Relaxed surfaces of Ba8AuBi5 (I-4)

Miller indices refer to the conventional cell with roughly a = 10.7 Å, c = 10.7 Å. A slab's termination, or an adsorbate's site, needn't be the most stable one. Unless it was free, the lattice is the bulk crystal's, which may come from another functional.

A (110) slab (4 Au, 32 Ba and 20 Bi atoms), relaxed in r2SCAN+rVV10 with the first 26 atoms held:
56
Lattice="9.1239 0 0 -3.0174 17.1958 0 0 0 30.7066" pbc="T T F"
Ba 4.855 2.784 12.369
Ba -1.216 11.382 12.369
Bi 7.589 0.58 12.525
Bi 1.519 9.178 12.525
Ba -0.901 6.449 13.472
Ba 3.551 6.51 13.453
Ba 2.152 15.047 13.472
Ba -2.52 15.108 13.453
Bi 3.094 0.522 14.434
Bi 6.148 9.119 14.434
Ba 0.403 2.724 14.556
Ba 3.457 11.321 14.556
Au 6.089 4.299 15.353
Au 0.018 12.897 15.353
Ba 6.422 0.531 16.151
Ba 0.352 9.129 16.151
Bi 1.526 5.856 16.273
Bi 4.58 14.454 16.273
Ba 3.348 3.007 17.235
Ba 6.401 11.605 17.235
Ba 4.854 7.43 17.254
Ba -1.217 16.028 17.254
Bi -0.033 1.64 18.182
Bi 3.021 10.238 18.182
Ba 7.929 4.955 18.337
Ba 1.858 13.552 18.337
Au 5.919 16.943 8.438
Ba 3.603 4.752 8.79
Ba 6.669 13.56 8.794
Bi 4.627 1.675 8.91
Bi -1.415 10.336 8.888
Ba 7.805 2.857 9.724
Ba -0.033 7.402 9.827
Ba 1.68 11.66 9.836
Ba 3.152 16.017 9.806
Ba 1.908 0.59 10.793
Bi 6.082 5.866 10.806
Ba 5.031 9.269 10.901
Bi 0.033 14.454 10.887
Bi 1.447 4.356 11.442
Bi 4.541 12.91 11.472
Bi 7.586 8.663 19.231
Bi 4.565 0.062 19.262
Ba 1.817 6.951 19.767
Bi -1.487 13.411 19.838
Bi 4.64 4.82 19.888
Ba 4.852 15.6 19.96
Ba 2.13 2.391 20.909
Ba 0.614 10.898 20.868
Ba 5.171 11.106 20.868
Ba 6.876 2.22 20.979
Bi -0.034 4.842 21.792
Bi 2.862 13.342 21.826
Ba 6.491 6.793 21.902
Ba 0.219 15.453 21.925
Au 0.292 0.115 22.263

A (100) slab (4 Au, 32 Ba and 20 Bi atoms), relaxed in r2SCAN+rVV10 with the first 24 atoms held:
56
Lattice="10.5406 0 0 0 21.0501 0 0 0 26.3406" pbc="T T F"
Ba 4.49 8.533 11.263
Ba 0.78 9.999 11.34
Ba 4.49 19.058 11.263
Ba 0.78 20.524 11.34
Bi 7.92 9.166 11.82
Bi 7.92 19.691 11.82
Ba 7.178 1.992 12.39
Ba 8.71 5.788 12.391
Ba 7.178 12.517 12.39
Ba 8.71 16.313 12.391
Bi 0 2.631 13.17
Au 5.27 5.263 13.17
Bi 0 13.156 13.17
Au 5.27 15.788 13.17
Ba 1.83 5.788 13.95
Ba 1.83 16.313 13.95
Ba 3.363 1.992 13.95
Ba 3.363 12.517 13.95
Bi 2.62 9.166 14.52
Bi 2.62 19.691 14.52
Ba 9.761 9.999 15
Ba 9.761 20.524 15
Ba 6.05 8.533 15.078
Ba 6.05 19.058 15.078
Bi 5.559 7.912 8.016
Au 10.01 0.009 8.398
Ba 6.52 11.061 8.616
Ba 6.881 0.802 8.674
Ba 8.757 7.083 8.67
Ba 9.242 17.883 8.793
Bi 7.875 14.653 9.314
Bi 7.876 3.845 9.442
Ba 4.566 4.917 9.451
Ba 0.699 3.205 9.847
Ba 0.666 13.828 9.892
Ba 4.587 15.18 9.891
Bi 3.866 1.305 10.376
Bi 1.386 6.552 10.5
Bi 3.742 11.998 10.49
Bi 1.599 17.106 10.452
Bi 9.155 6.552 15.84
Bi 6.798 11.998 15.851
Bi 8.942 17.106 15.889
Bi 6.674 1.305 15.965
Ba 9.874 13.828 16.449
Ba 5.954 15.18 16.449
Ba 9.841 3.205 16.493
Bi 2.665 3.845 16.898
Ba 5.974 4.917 16.89
Bi 2.665 14.653 17.027
Ba 1.299 17.883 17.548
Ba 3.659 0.802 17.667
Ba 1.784 7.083 17.67
Ba 4.021 11.061 17.725
Au 0.531 0.009 17.943
Bi 4.982 7.912 18.325

A (110) slab (2 Au, 16 Ba and 10 Bi atoms), relaxed in r2SCAN+rVV10 with the first 11 atoms held:
28
Lattice="9.1239 0 0 -3.0533 8.5979 0 0 0 29.9092" pbc="T T F"
Ba 4.875 3.643 12.369
Bi 6.038 6.958 12.525
Ba 1.801 1.168 13.453
Ba 0.295 5.591 13.472
Bi 7.597 2.741 14.434
Ba 3.369 8.066 14.556
Au 3.035 4.299 15.353
Ba 6.474 5.874 16.151
Bi 0.041 8.076 16.273
Ba 5.17 2.148 17.235
Ba 0.498 2.087 17.254
Au -2.768 8.46 8.463
Ba 3.23 1.718 8.848
Bi 5.907 3.756 8.932
Ba 3.781 6.385 9.728
Ba -0.964 6.139 9.777
Ba 7.913 1.605 10.752
Bi 1.58 3.815 10.911
Bi 1.508 8.527 11.539
Ba 1.839 5.776 18.203
Bi 4.58 8.019 18.305
Bi 7.549 4.251 19.3
Ba -1.063 7.909 19.755
Bi 3.008 2.699 19.899
Ba 6.063 1.223 20.883
Ba 4.686 5.553 20.897
Bi 1.613 6.926 21.829
Ba 0.569 3.84 21.932

A (211) slab (3 Au, 24 Ba and 15 Bi atoms), relaxed in r2SCAN+rVV10 with the first 16 atoms held:
42
Lattice="9.1239 0 0 -0.018 14.8956 0 0 0 28.6867" pbc="T T F"
Ba 7.929 5.405 12.202
Ba 3.348 7.643 12.183
Ba 0.498 13.946 12.907
Ba 5.17 13.99 12.86
Bi 7.615 1.879 13.382
Bi 3.094 11.197 13.363
Ba 4.854 3.804 14.379
Bi 1.526 5.658 14.441
Ba 0.403 9.229 14.36
Au 6.089 7.466 14.458
Bi 3.021 0.909 14.98
Bi 7.589 12.102 15.046
Ba 0.352 2.885 16.184
Ba 4.855 10.271 16.283
Ba 6.401 0.199 16.485
Ba 1.84 12.857 16.504
Ba 5.046 12.567 8.215
Ba 2.154 6.463 8.701
Ba 6.699 6.755 8.717
Bi 4.276 9.358 8.919
Bi 8.976 4.057 9.031
Ba 6.597 1.9 10.014
Ba 1.517 11.222 10.085
Bi 7.603 13.28 10.141
Au 3.048 14.381 10.383
Bi 4.608 4.769 10.754
Bi 9.079 8.345 10.862
Ba 1.84 2.752 11.595
Ba 6.375 10.348 11.726
Ba 8.072 6.445 17.016
Bi 5.971 3.659 17.69
Ba 3.51 6.358 17.666
Bi 1.506 9.417 18.031
Au 0.099 0.13 18.328
Ba 3.226 1.667 18.589
Ba 7.809 11.58 18.625
Bi 4.665 13.335 18.968
Bi 6.159 8.495 19.208
Bi 1.12 4.505 19.477
Ba 7.731 2.404 20.167
Ba 3.725 10.487 20.41
Ba 0.018 7.546 20.57

A (112) slab (3 Au, 24 Ba and 15 Bi atoms), relaxed in r2SCAN+rVV10 with the first 17 atoms held:
42
Lattice="9.1239 0 0 0 14.9066 0 0 0 28.4738" pbc="T T F"
Ba 3.33 13.025 11.976
Ba 4.837 2.984 12.199
Ba 0.385 0.797 12.26
Ba 2.116 9.335 12.833
Ba 6.568 9.354 12.772
Bi 9.073 12.078 13.343
Bi 4.544 6.534 13.426
Ba 1.822 4.469 14.328
Bi 7.571 2.829 14.404
Bi 3.076 0.919 14.462
Ba 6.404 14.109 14.452
Au 9.106 7.453 14.983
Bi 4.544 11.18 14.983
Ba 1.783 13.006 16.151
Ba 6.365 5.572 16.275
Ba 7.872 10.437 16.498
Ba 3.421 8.251 16.559
Ba 2.043 10.824 8.126
Ba 6.648 7.772 8.169
Ba 8.268 2.059 8.688
Ba 3.621 1.676 8.761
Bi 5.834 4.481 8.918
Bi 1.222 14.069 8.934
Bi 0.117 8.647 10.023
Bi 4.686 10.086 9.954
Ba 3.178 6.548 10.122
Ba 7.728 12.08 10.146
Bi 1.496 3.622 10.61
Au 6.13 0.218 10.828
Ba 7.87 5.545 11.793
Ba 0.416 2.023 17.421
Ba 5.078 1.864 17.463
Bi 2.817 4.817 17.629
Bi 7.436 13.89 17.739
Bi 6.198 8.41 18.643
Ba 4.746 11.652 18.642
Bi 1.526 10.238 18.7
Au 2.772 14.579 18.822
Ba 0.159 6.804 19.096
Bi 7.35 3.864 19.283
Ba 4.803 5.756 20.243
Ba 0.303 12.926 20.199

A (310) slab (4 Au, 32 Ba and 20 Bi atoms), relaxed in r2SCAN+rVV10 with the first 24 atoms held:
56
Lattice="10.525 0 0 -5.2625 16.6661 0 0 0 28.2347" pbc="T T F"
Ba 4.737 3.017 11.525
Ba 1.992 11.343 11.582
Bi 7.894 5 11.685
Ba 4.737 6.983 11.846
Ba -3.27 15.323 11.789
Ba 8.533 1.563 12.009
Bi 1.359 7.912 12.138
Bi -1.359 12.119 12.106
Ba 5.788 11.827 13.036
Au 5.263 0 13.352
Ba 0.526 4.839 13.668
Bi 3.904 4.548 14.598
Bi 6.621 8.754 14.566
Ba 3.27 15.103 14.695
Ba 1.992 1.343 14.915
Ba -0.526 9.684 14.858
Bi 2.631 11.666 15.019
Ba 7.255 5.323 15.122
Ba -0.526 13.649 15.18
Ba 3.27 8.23 15.342
Bi 9.166 2.119 15.439
Bi -3.904 14.579 15.471
Ba 5.788 1.828 16.369
Au 0 6.666 16.685
Ba 3.496 1.726 8.018
Bi -1.28 7.887 8.005
Bi 1.942 12.005 8.045
Ba 7.054 5.023 8.254
Ba 2.199 8.52 8.341
Ba -1.347 11.492 8.262
Bi -2.777 14.941 8.251
Ba 9.999 0.082 8.668
Ba 5.155 12.592 8.674
Bi 3.746 5.285 8.844
Bi 6.778 1.461 8.918
Ba 0.433 5.236 9.764
Ba 0.624 14.828 9.766
Au 5.015 9.893 10.417
Bi 1.354 2.053 11.209
Ba -2.016 8.521 11.305
Bi 3.883 14.549 11.344
Ba 5.808 11.443 16.973
Ba 3.504 5.1 18.112
Bi 1.171 15.529 18.093
Ba 4.666 16.361 18.077
Ba -0.449 3.825 18.224
Ba 7.038 7.947 18.185
Bi -1.307 11.014 18.183
Ba 2.083 12.14 18.429
Bi 2.407 1.649 18.69
Ba -2.212 14.592 18.686
Bi 3.728 8.799 18.808
Bi 6.781 4.399 18.852
Au 5.188 13.479 19.437
Ba 0.51 8.381 19.452
Ba 5.461 1.521 20.246

A (101) slab (2 Au, 16 Ba and 10 Bi atoms), relaxed in r2SCAN+rVV10 with the first 11 atoms held:
28
Lattice="9.1239 0 0 -3.0353 8.6042 0 0 0 29.8224" pbc="T T F"
Ba 6.568 2.764 12.619
Ba 2.116 2.717 12.662
Au 9.106 0.013 13.585
Ba 3.33 6.342 13.764
Bi -0.051 4.838 14.475
Ba 0.385 8.521 15.348
Bi 4.544 3.241 15.447
Ba 7.872 1.841 16.388
Ba 6.404 6.044 16.45
Bi 3.076 7.526 17.316
Ba 1.783 4.24 17.371
Ba 6.617 4.367 7.946
Bi -1.433 7.457 8.054
Ba 3.035 1.753 8.964
Ba 1.623 6.063 8.977
Bi -0.048 3.178 9.944
Ba 4.949 8.464 9.988
Bi 4.497 4.863 10.628
Bi 4.615 0.001 11.566
Ba -1.221 6.397 11.641
Bi 1.488 0.561 18.338
Ba 4.865 2.176 19.134
Bi -1.452 4.404 19.105
Ba 5.087 6.776 20.1
Ba 0.729 7.073 20.113
Au 2.701 4.383 20.483
Ba 0.041 2.214 21.159
Bi 6.239 0.428 21.757

A (121) slab (3 Au, 24 Ba and 15 Bi atoms), relaxed in r2SCAN+rVV10 with the first 16 atoms held:
42
Lattice="9.1239 0 0 0.018 14.8956 0 0 0 28.6016" pbc="T T F"
Ba 2.702 3.668 12.097
Ba 7.323 5.691 12.202
Ba 0.919 12.1 12.739
Ba 5.591 12.037 12.753
Au 3.035 0.007 13.292
Bi 7.623 9.264 13.284
Ba 5.776 2.067 14.275
Ba 1.234 7.277 14.253
Bi 0.033 3.725 14.411
Bi 4.562 5.594 14.368
Bi 2.994 10.269 14.908
Bi 7.616 14.014 14.867
Ba 5.685 8.424 16.115
Ba 1.195 0.933 16.204
Ba 8.79 11.12 16.399
Ba 4.288 13.143 16.504
Ba 1.008 13.496 8.116
Ba 8.561 4.249 8.645
Ba 3.922 4.693 8.601
Bi 1.856 1.874 8.892
Au 6.42 6.897 9.298
Ba 4.626 14.691 9.798
Ba 8.816 9.49 9.961
Bi 3 11.451 10.035
Bi 7.613 12.892 10.118
Bi 1.471 6.463 10.427
Bi 6.048 2.862 10.628
Ba 4.196 8.473 11.594
Ba 8.787 0.923 11.725
Ba 7.068 4.729 16.96
Ba 2.525 4.717 17.346
Au 0.013 7.745 17.359
Bi 4.583 1.817 17.767
Ba 7.408 14.507 18.606
Ba 2.976 9.75 18.671
Bi 6.102 11.154 18.684
Bi 1.47 12.96 18.695
Bi 9.05 2.85 19.266
Bi 4.854 6.617 19.263
Ba 7.482 8.507 20.081
Ba 2.412 0.776 20.267
Ba 5.936 3.601 20.444

A (001) slab (4 Au, 32 Ba and 20 Bi atoms), relaxed in r2SCAN+rVV10 with the first 18 atoms held:
56
Lattice="10.5406 0 0 0 21.0812 0 0 0 26.325" pbc="T T F"
Bi 1.35 2.65 11.804
Bi 9.19 7.89 11.804
Bi 1.35 13.191 11.804
Bi 9.19 18.431 11.804
Ba 8.71 4.491 12.637
Ba 1.83 6.05 12.637
Ba 8.71 15.031 12.637
Ba 1.83 16.591 12.637
Au 5.27 5.27 13.163
Au 5.27 15.811 13.163
Ba 4.491 1.83 13.688
Ba 6.05 8.71 13.688
Ba 4.491 12.371 13.688
Ba 6.05 19.251 13.688
Bi 7.89 1.35 14.521
Bi 2.65 9.19 14.521
Bi 7.89 11.891 14.521
Bi 2.65 19.731 14.521
Au 0 0 8.534
Ba 0.521 3.254 8.608
Ba 9.847 7.036 8.637
Ba 0.693 14.045 8.637
Ba 10.019 17.827 8.608
Bi 2.552 6.27 9.139
Bi 7.989 14.811 9.139
Bi 7.849 4.263 9.18
Bi 2.692 16.818 9.18
Ba 4.577 3.239 9.782
Ba 5.964 17.843 9.782
Ba 5.821 7.184 9.905
Ba 4.72 13.897 9.905
Bi 5.27 0 10.666
Bi 5.27 10.541 10.678
Ba 8.571 0.771 11.079
Ba 1.996 9.725 11.132
Ba 8.545 11.356 11.132
Ba 1.97 20.31 11.079
Ba 9.732 8.54 15.184
Ba 0.808 12.541 15.184
Ba 0.772 1.959 15.26
Ba 9.768 19.122 15.26
Bi 0.03 5.299 15.657
Bi 10.511 15.782 15.657
Ba 3.352 5.846 16.434
Ba 7.189 15.235 16.434
Ba 7.294 4.608 16.52
Ba 3.247 16.474 16.52
Bi 4.353 2.647 17.175
Bi 6.346 7.958 17.168
Bi 4.194 13.123 17.168
Bi 6.188 18.434 17.175
Ba 7.247 0.527 17.727
Ba 3.461 9.844 17.683
Ba 7.08 11.237 17.683
Ba 3.294 20.554 17.727
Au 0 0 17.796

A (301) slab (4 Au, 32 Ba and 20 Bi atoms), relaxed in r2SCAN+rVV10 with the first 23 atoms held:
56
Lattice="10.5406 0 0 -5.2703 16.644 0 0 0 28.2249" pbc="T T F"
Ba 7.178 3.312 11.529
Bi -3.92 13.78 11.65
Ba -0.78 15.819 11.72
Ba 1.83 7.406 11.806
Ba 6.05 10.367 12.007
Bi 2.65 16.596 12.049
Bi 0 4.165 12.066
Ba 3.363 3.806 13.008
Bi -1.35 8.779 13.288
Ba 3.44 13.573 13.659
Bi 2.62 0.807 14.61
Au 0 13.321 14.565
Ba 6.05 7.251 14.662
Ba 9.761 1.75 14.802
Ba 1.908 9.972 14.861
Bi 6.62 3.797 14.983
Ba -0.78 5.836 15.053
Ba -3.44 14.067 15.139
Ba 6.05 0.383 15.339
Bi 2.65 6.613 15.381
Bi 5.27 10.825 15.399
Ba -1.908 10.466 16.341
Bi 3.92 15.44 16.621
Ba 0.464 10.438 7.954
Bi 7.754 4.114 8.144
Ba 4.499 4.818 8.177
Bi 1.663 7.027 8.275
Ba -3.054 13.754 8.282
Au 4.99 16.421 8.311
Ba 6.779 0.708 8.413
Ba 0.56 3.684 8.651
Ba 4.471 8.98 8.737
Bi 0.255 13.955 8.686
Bi -2.848 10.244 8.786
Ba 3.47 13.914 9.782
Bi 3.745 2.002 9.868
Ba -1.798 7.004 9.938
Au 5.279 6.676 11.144
Bi 2.644 10.793 11.172
Ba 0.753 0.615 11.336
Ba -0.782 11.748 11.491
Ba 3.434 3.592 16.969
Au -0.06 3.323 17.741
Ba 0.642 13.965 17.994
Bi 8.025 7.62 18.108
Ba 2.17 0.002 18.203
Ba 4.506 8.312 18.226
Ba 4.566 12.468 18.258
Bi 1.51 10.524 18.453
Ba 0.918 6.863 18.603
Ba 6.793 4.428 18.681
Bi -2.633 13.211 18.665
Bi 5.438 0.896 18.766
Ba 8.667 0.914 19.145
Bi 3.742 5.394 19.862
Ba -1.44 10.352 20.163

A (103) slab (4 Au, 32 Ba and 20 Bi atoms), relaxed in r2SCAN+rVV10 with the first 22 atoms held:
56
Lattice="10.5406 0 0 -5.2703 16.6637 0 0 0 28.338" pbc="T T F"
Ba -4.491 16.438 11.986
Bi 0 12.509 12.897
Bi 2.65 16.63 12.928
Ba 3.44 6.104 12.984
Ba -0.78 3.247 13.142
Bi 3.92 9.592 13.267
Ba -3.363 11.567 13.257
Ba -0.78 15.901 13.353
Ba 7.1 7.583 13.477
Au 0 6.677 13.729
Ba 3.363 13.047 13.75
Bi 2.62 2.529 13.78
Ba 6.05 2.858 14.558
Bi -3.92 14.621 14.941
Ba 0.78 9.775 15.314
Bi 5.27 5.846 16.226
Bi -2.62 9.968 16.256
Ba 3.44 16.105 16.313
Ba -0.78 13.248 16.47
Bi 9.19 2.93 16.596
Ba 1.908 4.905 16.586
Ba 4.49 9.239 16.681
Ba -4.222 16.03 8.117
Bi 1.63 11.545 8.455
Ba 5.854 6.512 8.919
Bi -0.155 2.227 9.444
Bi 2.615 6.659 9.644
Ba -1.546 12.43 9.55
Ba 4.437 10.142 9.833
Bi -1.276 16.173 9.754
Ba -0.685 5.802 9.878
Ba 7.085 1.59 10.033
Ba 3.13 3.041 10.299
Bi -2.684 9.034 10.253
Ba 1.871 14.311 10.276
Au 5.457 13.516 10.436
Ba 0.818 9.494 11.121
Bi 6.644 4.589 11.56
Au 5.332 0.071 16.81
Ba 1.827 0.877 16.838
Ba -1.906 6.417 17.094
Bi 2.621 12.613 17.103
Ba 5.991 12.987 18.22
Bi 1.256 7.944 18.376
Ba 6.245 3.225 18.538
Ba 1.453 15.121 19.451
Bi 2.989 2.879 19.559
Bi 4.753 16.166 19.634
Ba -2.084 9.335 19.704
Ba 4.226 6.395 19.826
Au 5.088 9.933 19.786
Ba 1.844 10.923 19.914
Ba -0.448 3.152 20.033
Bi -1.257 13.043 20.08
Bi 7.637 5.858 20.362
Ba -2.719 16.256 20.936

A (130) slab (8 Au, 64 Ba and 40 Bi atoms), relaxed in r2SCAN+rVV10 with the first 50 atoms held:
112
Lattice="17.4772 0 0 6.3383 20.0731 0 0 0 29.1329" pbc="T T F"
Bi 19.097 6.432 12.457
Bi 6.361 7.604 12.508
Bi 22.266 16.469 12.457
Bi 9.53 17.64 12.508
Ba 10.793 1.559 12.552
Ba 13.962 11.596 12.552
Ba 10.017 8.426 12.723
Ba 13.186 18.462 12.723
Ba 17.244 3.503 12.763
Ba 20.413 13.539 12.763
Au 14.299 1.004 12.9
Au 17.468 11.04 12.9
Ba 13.322 4.741 13.036
Ba 16.492 14.778 13.036
Ba 4.589 4.621 13.077
Ba 7.759 14.657 13.077
Ba 3.18 9.482 13.248
Ba 6.349 19.518 13.248
Bi 7.11 1.849 13.292
Bi 13.488 8.203 13.343
Bi 10.279 11.885 13.292
Bi 16.657 18.24 13.343
Ba 8.411 4.952 14.177
Ba 11.58 14.988 14.177
Bi 2.382 2.007 14.566
Bi 5.551 12.044 14.566
Ba 16.613 7.881 14.956
Ba 19.783 17.917 14.956
Bi 11.155 3.421 15.79
Bi 15.896 4.593 15.841
Bi 14.325 13.458 15.79
Bi 19.066 14.63 15.841
Ba 6.021 8.585 15.885
Ba 9.19 18.621 15.885
Ba 9.303 0.492 16.096
Ba 2.075 5.415 16.056
Ba 12.472 10.529 16.096
Ba 5.244 15.451 16.056
Au 9.526 8.029 16.233
Au 12.695 18.066 16.233
Ba 14.125 1.61 16.41
Ba 5.381 1.73 16.37
Ba 17.294 11.646 16.41
Ba 8.55 11.767 16.37
Ba 12.715 6.471 16.581
Bi 19.815 8.874 16.625
Ba 15.884 16.508 16.581
Bi 22.984 18.911 16.625
Bi 5.546 5.192 16.676
Bi 8.715 15.229 16.676
Bi 21.593 17.863 7.942
Ba 15.098 13.89 8.441
Ba 12.034 3.885 8.522
Ba 15.01 1.094 8.895
Ba 21.589 14.639 9.009
Bi 11.371 0.741 9.243
Ba 18.585 4.336 9.241
Bi 14.608 10.642 9.227
Bi 9.483 9.362 9.277
Bi 12.706 19.404 9.28
Ba 7.814 6.54 9.565
Ba 18.019 11.471 9.584
Ba 10.921 16.629 9.57
Au 4.881 4.474 9.732
Ba 12.556 7.847 9.664
Ba 6.922 17.759 9.744
Ba 15.804 17.901 9.712
Bi 15.11 4.861 9.78
Au 8.184 14.408 9.805
Ba 7.936 2.216 9.862
Ba 11.013 12.304 9.901
Bi 18.097 14.843 9.875
Ba 3.94 7.666 10.01
Bi 3.816 11.067 10.078
Bi 0.722 1.201 10.165
Ba 19.595 17.993 10.744
Ba 16.202 7.939 10.994
Bi 13.438 14.987 11.12
Bi 10.319 5.017 11.181
Ba 7.042 10.95 11.412
Ba 3.904 0.835 11.466
Ba 17.958 1.908 17.659
Ba 21.161 12.02 17.731
Bi 15.09 8.951 17.98
Bi 18.262 19.067 17.983
Ba 8.785 4.754 18.145
Ba 11.775 14.958 18.386
Bi 3.282 0.385 18.971
Ba 4.354 7.534 19.118
Bi 6.408 10.249 19.053
Bi 11.197 11.507 19.249
Ba 15.492 5.344 19.251
Ba 18.641 15.42 19.252
Au 22.226 15.497 19.328
Bi 7.905 1.618 19.368
Au 1.741 5.463 19.397
Ba 14.823 12.714 19.417
Ba 7.706 17.509 19.394
Ba 11.723 2.574 19.473
Ba 9.323 8.7 19.547
Ba 18.026 8.858 19.583
Ba 21.255 18.865 19.551
Bi 18.228 12.123 19.847
Bi 15.103 2.092 19.865
Ba 4.765 3.175 19.896
Bi 11.658 6.069 19.901
Bi 14.934 16.164 19.893
Ba 8.211 13.349 20.114
Ba 12.17 18.547 20.248
Ba 16.205 19.113 20.626
Ba 13.106 9.017 20.677
Bi 10.064 15.979 21.193
